Relaxed structures: Fm-3m YH2(110) on I-4 ZnGa2Se4(100)

6 cells of YH2(110) on 2 of ZnGa2Se4(100), with [001] along [001]; the film is strained by +4.8% and +0.5% in the plane and −1.4% along its normal. The learned potential PET-MAD placed the film on the substrate, for up to three pairs of terminations. DFT then relaxed up to 6 Å on each side of the interface, with the rest of the substrate held and the rest of the film rigid, and the same atoms of each slab alone.

The interface (28 Ga, 84 H, 56 Se, 42 Y and 14 Zn atoms), relaxed in r2SCAN+rVV10:
224
Lattice="0 10.8763 0 -11.0653 0 0 0 0 46.08" pbc="T T F"
Se -9.617 1.269 6.851
Se -4.085 1.269 6.851
Se -6.957 4.161 6.953
Se -1.425 4.161 6.953
Ga -8.33 2.649 8.199
Ga -2.797 2.649 8.199
Zn -10.734 0.429 8.688
Zn -5.202 0.429 8.688
Ga -5.868 5.013 8.779
Ga -0.335 5.013 8.779
Se -6.955 6.917 9.718
Se -1.423 6.917 9.718
Se -9.601 9.426 9.764
Se -4.068 9.426 9.764
Se -6.941 1.496 9.92
Se -1.409 1.496 9.92
Se -9.66 3.945 9.909
Se -4.128 3.945 9.909
Zn -8.308 5.484 11.231
Zn -2.775 5.484 11.231
Ga -11.051 8.172 11.232
Ga -5.518 8.172 11.232
Ga -8.28 10.86 11.215
Ga -2.747 10.86 11.215
Se -9.728 1.426 12.53
Se -4.196 1.426 12.53
Se -6.837 4.01 12.558
Se -1.304 4.01 12.558
Se -9.628 6.887 12.703
Se -4.096 6.887 12.703
Se -7.004 9.427 12.669
Se -1.472 9.427 12.669
Zn -5.533 0 13.998
Zn 0 0 13.998
Ga -8.299 2.719 13.998
Ga -2.766 2.719 13.998
Ga -5.533 5.438 13.998
Ga 0 5.438 13.998
Se -6.97 6.887 15.293
Se -1.437 6.887 15.293
Se -9.594 9.427 15.327
Se -4.061 9.427 15.327
Se -9.771 3.989 15.435
Se -4.238 3.989 15.435
Se -6.862 1.449 15.469
Se -1.329 1.449 15.469
Ga -8.299 0 16.764
Ga -2.766 0 16.764
Zn -8.299 5.438 16.764
Zn -2.766 5.438 16.764
Ga -5.533 8.157 16.764
Ga 0 8.157 16.764
Se -9.736 1.449 18.059
Se -4.203 1.449 18.059
Se -6.828 3.989 18.094
Se -1.295 3.989 18.094
Se -9.628 6.887 18.236
Se -4.096 6.887 18.236
Se -7.004 9.427 18.201
Se -1.472 9.427 18.201
Zn -5.533 0 19.531
Zn 0 0 19.531
Ga -8.299 2.719 19.531
Ga -2.766 2.719 19.531
Ga -5.533 5.438 19.531
Ga 0 5.438 19.531
Se -1.45 6.868 20.82
Se -9.617 9.378 20.803
Se -4.098 9.371 20.823
Se -6.988 6.804 20.867
Se -6.882 1.426 21.015
Se -1.285 1.443 20.985
Se -9.775 3.99 20.974
Se -4.209 4.04 20.962
Ga -8.328 10.787 22.226
Ga -2.763 10.835 22.173
Ga -5.488 8.017 22.302
Ga -11.031 8.078 22.271
Zn -8.374 5.411 22.423
Zn -2.791 5.503 22.396
Se -4.085 1.662 23.244
Se -9.593 1.444 23.625
Se -7.023 9.31 23.67
Se -1.523 9.331 23.655
Se -1.198 4.207 23.762
Se -6.92 4.121 23.888
Se -4.217 6.819 23.916
Se -9.693 6.912 23.86
Zn -5.579 0.195 24.204
Zn -0.347 0.31 24.539
Ga -2.832 3.002 24.996
Ga -8.116 2.573 25.251
Ga -0.406 5.891 25.452
Ga -6.053 5.792 25.593
Se -1.99 1.032 26.113
Se -6.471 1.064 26.184
Se -4.223 4.106 26.601
Se -9.586 3.151 27.104
H -9.659 0.025 28.317
Y -4.158 1.52 28.251
Y -4.09 6.705 28.3
H -9.596 8.14 28.265
H -5.871 8.133 28.31
H -2.293 8.127 28.254
H -2.177 5.59 28.443
Y -7.724 6.84 28.368
Y -0.398 6.845 28.433
Y -0.445 1.393 28.466
H -5.968 5.546 28.491
H -9.603 5.695 28.482
Y -7.795 1.339 28.557
H -2.248 2.633 28.583
H -5.921 0.212 28.699
H -2.298 0.264 28.712
H -6.001 2.605 28.666
H -9.637 1.69 29.966
H -4.092 8.161 30.046
H -4.109 0.027 30.106
H -4.101 2.793 30.094
H -0.444 2.862 30.107
Y -9.611 4.16 30.12
Y -2.238 4.158 30.148
H -7.775 5.472 30.087
H -4.093 5.459 30.08
H -0.396 5.463 30.12
H -7.769 8.211 30.076
H -0.424 8.241 30.107
Y -9.638 9.491 30.105
Y -2.279 9.524 30.134
H -0.42 10.859 30.149
H -7.754 2.862 30.171
Y -5.942 4.152 30.192
Y -5.912 9.505 30.155
H -7.79 10.817 30.201
H -9.638 0.024 31.938
H -5.963 0.071 31.921
H -2.238 0.074 31.91
H -5.956 2.722 31.936
H -2.247 2.728 31.915
H -9.635 5.485 31.924
Y -4.092 6.843 31.92
Y -7.799 6.85 31.933
Y -0.406 6.852 31.94
H -9.631 8.186 31.945
H -2.252 8.181 31.948
Y -7.822 1.415 31.992
Y -4.103 1.4 31.957
Y -0.376 1.418 31.97
H -9.635 2.814 31.969
H -5.946 5.519 31.965
H -2.246 5.508 31.953
H -5.948 8.167 31.959
H -7.791 0.041 33.738
H -4.103 0.041 33.738
H -0.414 0.041 33.738
H -7.792 2.775 33.738
H -4.103 2.775 33.738
H -0.415 2.775 33.738
Y -9.636 4.127 33.738
Y -5.947 4.127 33.738
Y -2.259 4.127 33.738
H -7.791 5.479 33.738
H -4.103 5.479 33.738
H -0.414 5.479 33.738
H -7.792 8.213 33.738
H -4.103 8.213 33.738
H -0.415 8.213 33.738
Y -9.636 9.565 33.738
Y -5.947 9.565 33.738
Y -2.259 9.565 33.738
H -9.636 0.035 35.547
H -5.947 0.035 35.547
H -2.259 0.035 35.547
Y -7.79 1.407 35.531
Y -4.101 1.407 35.531
Y -0.413 1.407 35.531
H -9.635 2.782 35.542
H -5.947 2.782 35.542
H -2.258 2.782 35.542
H -9.636 5.473 35.547
H -5.947 5.473 35.547
H -2.259 5.473 35.547
Y -7.79 6.845 35.531
Y -4.101 6.845 35.531
Y -0.413 6.845 35.531
H -9.635 8.22 35.542
H -5.947 8.22 35.542
H -2.258 8.22 35.542
H -7.79 0.002 37.346
H -4.101 0.002 37.346
H -0.413 0.002 37.346
H -7.787 2.816 37.349
H -4.099 2.816 37.349
H -0.41 2.816 37.349
H -7.79 5.441 37.346
H -4.101 5.441 37.346
H -0.413 5.441 37.346
H -7.787 8.254 37.349
H -4.099 8.254 37.349
H -0.41 8.254 37.349
Y -9.631 4.126 37.416
Y -5.942 4.126 37.416
Y -2.254 4.126 37.416
Y -9.631 9.564 37.416
Y -5.942 9.564 37.416
Y -2.254 9.564 37.416
Y -7.78 1.406 38.954
Y -4.092 1.406 38.954
Y -0.403 1.406 38.954
Y -7.78 6.844 38.954
Y -4.092 6.844 38.954
Y -0.403 6.844 38.954
H -9.625 0.154 39.285
H -5.936 0.154 39.285
H -2.248 0.154 39.285
H -9.629 2.665 39.287
H -5.94 2.665 39.287
H -2.252 2.665 39.287
H -9.625 5.592 39.285
H -5.936 5.592 39.285
H -2.248 5.592 39.285
H -9.629 8.103 39.287
H -5.94 8.103 39.287
H -2.252 8.103 39.287

The strained slab of Fm-3m YH2(110) alone (84 H and 42 Y atoms), relaxed in r2SCAN+rVV10:
126
Lattice="0 10.8763 0 -11.0653 0 0 0 0 25.6" pbc="T T F"
H -9.665 0.096 7.299
H -5.977 0.096 7.301
H -2.288 0.096 7.3
H -9.665 2.657 7.299
H -5.976 2.657 7.298
H -2.288 2.657 7.299
H -9.665 5.535 7.3
H -5.977 5.535 7.3
H -2.288 5.535 7.301
H -9.665 8.095 7.299
H -5.976 8.095 7.298
H -2.288 8.095 7.298
Y -7.821 1.377 7.588
Y -4.133 1.377 7.588
Y -0.444 1.377 7.588
Y -7.821 6.815 7.588
Y -4.133 6.815 7.588
Y -0.444 6.815 7.588
H -7.823 2.791 9.186
H -4.135 2.791 9.186
H -0.446 2.791 9.186
Y -9.667 4.096 9.158
Y -5.979 4.096 9.158
Y -2.29 4.096 9.158
H -7.823 5.401 9.187
H -4.135 5.401 9.187
H -0.446 5.401 9.187
H -7.823 8.23 9.186
H -4.135 8.23 9.186
H -0.446 8.229 9.186
Y -9.667 9.534 9.158
Y -5.979 9.534 9.158
Y -2.29 9.534 9.158
H -7.823 10.839 9.188
H -4.135 10.839 9.187
H -0.446 10.839 9.187
H -9.669 0.006 11.001
H -5.981 0.006 11.001
H -2.292 0.006 11.001
Y -7.825 1.377 11.005
Y -4.137 1.377 11.005
Y -0.449 1.377 11.005
H -9.669 2.748 11.001
H -5.981 2.748 11.001
H -2.292 2.748 11.001
H -9.669 5.444 11.001
H -5.981 5.444 11.001
H -2.292 5.444 11.001
Y -7.825 6.815 11.005
Y -4.137 6.815 11.005
Y -0.448 6.815 11.005
H -9.669 8.186 11.001
H -5.981 8.186 11.002
H -2.292 8.186 11.001
H -7.826 0.01 12.802
H -4.137 0.01 12.802
H -0.449 0.01 12.802
H -7.826 2.744 12.802
H -4.138 2.744 12.802
H -0.449 2.744 12.802
Y -9.67 4.096 12.802
Y -5.982 4.096 12.802
Y -2.293 4.096 12.802
H -7.826 5.448 12.802
H -4.137 5.448 12.802
H -0.449 5.448 12.802
H -7.826 8.182 12.802
H -4.138 8.182 12.802
H -0.449 8.182 12.802
Y -9.67 9.534 12.802
Y -5.982 9.534 12.802
Y -2.293 9.534 12.802
H -9.67 0.005 14.611
H -5.981 0.005 14.611
H -2.293 0.005 14.611
Y -7.824 1.376 14.595
Y -4.135 1.376 14.595
Y -0.447 1.376 14.595
H -9.67 2.751 14.607
H -5.981 2.751 14.607
H -2.293 2.751 14.607
H -9.67 5.443 14.611
H -5.981 5.443 14.611
H -2.293 5.443 14.611
Y -7.824 6.814 14.595
Y -4.135 6.814 14.595
Y -0.447 6.814 14.595
H -9.67 8.189 14.607
H -5.981 8.189 14.607
H -2.293 8.189 14.607
H -7.822 2.785 16.414
H -4.133 2.785 16.414
H -0.445 2.785 16.414
H -7.824 5.41 16.41
H -4.136 5.41 16.41
H -0.447 5.41 16.41
H -7.822 8.223 16.414
H -4.133 8.223 16.414
H -0.445 8.223 16.414
H -7.824 10.848 16.41
H -4.136 10.848 16.41
H -0.447 10.848 16.41
Y -9.665 4.095 16.481
Y -5.977 4.095 16.481
Y -2.288 4.095 16.481
Y -9.665 9.533 16.481
Y -5.977 9.533 16.481
Y -2.288 9.533 16.481
Y -7.815 1.375 18.018
Y -4.126 1.375 18.018
Y -0.438 1.375 18.018
Y -7.815 6.813 18.018
Y -4.126 6.813 18.018
Y -0.438 6.813 18.018
H -9.659 0.123 18.349
H -5.971 0.123 18.349
H -2.282 0.123 18.349
H -9.659 5.561 18.349
H -5.971 5.561 18.349
H -2.282 5.561 18.349
H -9.663 2.634 18.351
H -5.975 2.634 18.351
H -2.286 2.634 18.351
H -9.663 8.072 18.351
H -5.975 8.072 18.351
H -2.286 8.072 18.351
